Relaxed structures: R-3m NiBr2(0001) on Fm-3m Cs2ZrCl6(111)

4 cells of NiBr2(0001) on 1 of Cs2ZrCl6(111), with [1-210] along [10-1]; the film is strained by +0.1% and +0.1% in the plane and −0.1% along its normal. The learned potential PET-MAD placed the film on the substrate, for up to three pairs of terminations. DFT then relaxed up to 6 Å on each side of the interface, with the rest of the substrate held and the rest of the film rigid, and the same atoms of each slab alone.

The interface (24 Br, 24 Cl, 8 Cs, 12 Ni and 4 Zr atoms), relaxed in r2SCAN+rVV10:
72
Lattice="7.2954 0 0 -3.6477 6.318 0 0 0 53.76" pbc="T T F"
Cl 1.757 1.02 7.406
Cl 5.531 1.021 7.408
Cl 3.645 4.29 7.403
Cs 0.005 4.214 7.456
Zr -0.002 0.004 8.798
Cl -0.002 2.005 10.265
Cl -1.916 5.317 10.26
Cl 1.91 5.316 10.26
Cs 3.65 2.111 10.365
Cs 0 0 13.348
Cl 3.648 0.086 13.409
Cl 1.898 3.116 13.409
Cl 5.397 3.116 13.409
Zr 3.648 2.106 14.837
Cl 1.898 1.096 16.266
Cl 5.397 1.096 16.266
Cl 3.648 4.127 16.266
Cs 0 4.212 16.326
Cs 3.648 2.106 19.305
Cl 0 2.192 19.365
Cl -1.75 5.222 19.365
Cl 1.75 5.222 19.365
Zr 0 4.212 20.794
Cl -1.75 3.202 22.223
Cl 1.75 3.202 22.223
Cl 0 6.232 22.223
Cs 0 0 22.283
Cl 1.731 1.003 25.34
Cl 5.549 0.997 25.34
Cs -0.001 4.21 25.265
Cl 3.647 4.305 25.336
Zr 3.641 6.311 26.803
Cs 3.636 2.097 28.122
Cl -0.008 2.029 28.195
Cl -1.889 5.29 28.19
Cl 1.874 5.287 28.188
Br 1.816 1.059 31.398
Br 5.46 1.059 31.399
Br -0.01 4.217 31.391
Br 3.638 4.216 31.397
Ni -0.01 2.119 32.811
Ni 3.638 2.112 32.821
Ni -1.827 5.266 32.81
Ni 1.807 5.266 32.81
Br 3.638 0.004 34.233
Br 7.286 0.005 34.22
Br 1.812 3.165 34.234
Br 5.464 3.165 34.234
Br -0.01 2.111 37.471
Br 3.638 2.111 37.471
Br -1.834 5.27 37.471
Br 1.814 5.27 37.471
Ni 3.638 0.005 38.887
Ni 7.286 0.005 38.887
Ni 1.814 3.164 38.887
Ni 5.462 3.164 38.887
Br 1.814 1.058 40.304
Br 5.462 1.058 40.304
Br -0.01 4.217 40.304
Br 3.638 4.217 40.304
Br 3.638 0.005 43.533
Br 7.286 0.005 43.533
Br 1.814 3.164 43.533
Br 5.462 3.164 43.533
Ni 1.814 1.058 44.95
Ni 5.462 1.058 44.95
Ni -0.01 4.217 44.95
Ni 3.638 4.217 44.95
Br -0.01 2.111 46.366
Br 3.638 2.111 46.366
Br -1.834 5.27 46.366
Br 1.814 5.27 46.366

The strained slab of R-3m NiBr2(0001) alone (24 Br and 12 Ni atoms), relaxed in r2SCAN+rVV10:
36
Lattice="7.2954 0 0 -3.6477 6.318 0 0 0 28" pbc="T T F"
Br 1.814 1.058 6.521
Br 5.462 1.058 6.521
Br -0.01 4.217 6.521
Br 3.638 4.217 6.521
Ni -0.01 2.111 7.938
Ni 3.638 2.111 7.938
Ni -1.834 5.27 7.938
Ni 1.814 5.27 7.938
Br 3.638 0.005 9.355
Br 7.286 0.005 9.355
Br 1.814 3.164 9.355
Br 5.462 3.164 9.355
Br -0.01 2.111 12.583
Br 3.638 2.111 12.583
Br -1.834 5.27 12.583
Br 1.814 5.27 12.583
Ni 3.638 0.005 14
Ni 7.286 0.005 14
Ni 1.814 3.164 14
Ni 5.462 3.164 14
Br 1.814 1.058 15.417
Br 5.462 1.058 15.417
Br -0.01 4.217 15.417
Br 3.638 4.217 15.417
Br 3.638 0.005 18.645
Br 7.286 0.005 18.645
Br 1.814 3.164 18.645
Br 5.462 3.164 18.645
Ni 1.814 1.058 20.062
Ni 5.462 1.058 20.062
Ni -0.01 4.217 20.062
Ni 3.638 4.217 20.062
Br -0.01 2.111 21.479
Br 3.638 2.111 21.479
Br -1.834 5.27 21.479
Br 1.814 5.27 21.479
